Relaxed structures: F-43m InAs(110) on R3m GeTe(11-20)

1 cell of InAs(110) on 1 of GeTe(11-20), with [1-10] along [1-10-1]; the film is strained by +2.0% and −3.0% in the plane and +0.7% along its normal. The learned potential PET-MAD placed the film on the substrate, for up to three pairs of terminations. DFT then relaxed up to 6 Å on each side of the interface, with the rest of the substrate held and the rest of the film rigid, and the same atoms of each slab alone.

The interface (11 As, 11 Ge, 11 In and 11 Te atoms), relaxed in r2SCAN+rVV10:
44
Lattice="4.3195 0 0 0.281 6.0019 0 0 0 60.48" pbc="T T F"
Te 4.105 2.761 7.662
Ge 4.02 0.068 7.931
Ge 2.08 2.937 9.542
Te 2.084 5.783 9.735
Te 4.142 2.795 11.928
Ge 4.233 0.078 12.007
Ge 2.281 2.988 13.992
Te 2.133 5.795 13.992
Te 4.152 2.794 16.08
Ge 4.582 5.989 16.08
Ge 2.281 2.988 18.169
Te 2.133 5.795 18.169
Te 4.152 2.794 20.257
Ge 4.582 5.989 20.257
Ge 2.281 2.988 22.345
Te 2.133 5.795 22.345
Ge 4.289 0.005 24.416
Te 4.153 2.804 24.438
Ge 2.222 2.982 26.54
Te 2.13 5.81 26.535
Ge 4.279 0.003 28.543
Te 4.178 2.752 28.559
As 1.534 5.522 30.804
In 3.68 4.008 31.108
In 1.309 0.917 33.033
As 3.489 2.408 33.151
As 1.488 5.449 35.234
In 3.629 3.948 35.281
In 1.316 0.926 37.42
As 3.501 2.433 37.42
In 3.617 3.927 39.587
As 1.481 5.434 39.587
In 1.316 0.926 41.754
As 3.501 2.433 41.754
In 3.617 3.927 43.921
As 1.481 5.434 43.921
In 1.316 0.926 46.088
As 3.501 2.433 46.088
In 3.621 3.945 48.221
As 1.483 5.463 48.275
As 3.486 2.425 50.386
In 1.298 0.915 50.502
In 3.638 4.367 52.107
As 1.484 5.649 52.836

The strained slab of F-43m InAs(110) alone (11 As and 11 In atoms), relaxed in r2SCAN+rVV10:
22
Lattice="4.3195 0 0 0.281 6.0019 0 0 0 35.84" pbc="T T F"
As 1.477 5.664 6.838
In 3.629 4.383 7.566
In 1.299 0.934 9.171
As 3.485 2.442 9.291
As 1.48 5.482 11.398
In 3.618 3.966 11.455
In 1.309 0.943 13.586
As 3.493 2.451 13.586
In 3.609 3.944 15.753
As 1.474 5.452 15.753
In 1.309 0.943 17.92
As 3.493 2.451 17.92
In 3.609 3.944 20.087
As 1.474 5.452 20.087
In 1.309 0.943 22.254
As 3.493 2.451 22.254
In 3.614 3.962 24.387
As 1.475 5.48 24.441
As 3.478 2.443 26.552
In 1.29 0.933 26.668
In 3.63 4.385 28.273
As 1.476 5.666 29.002
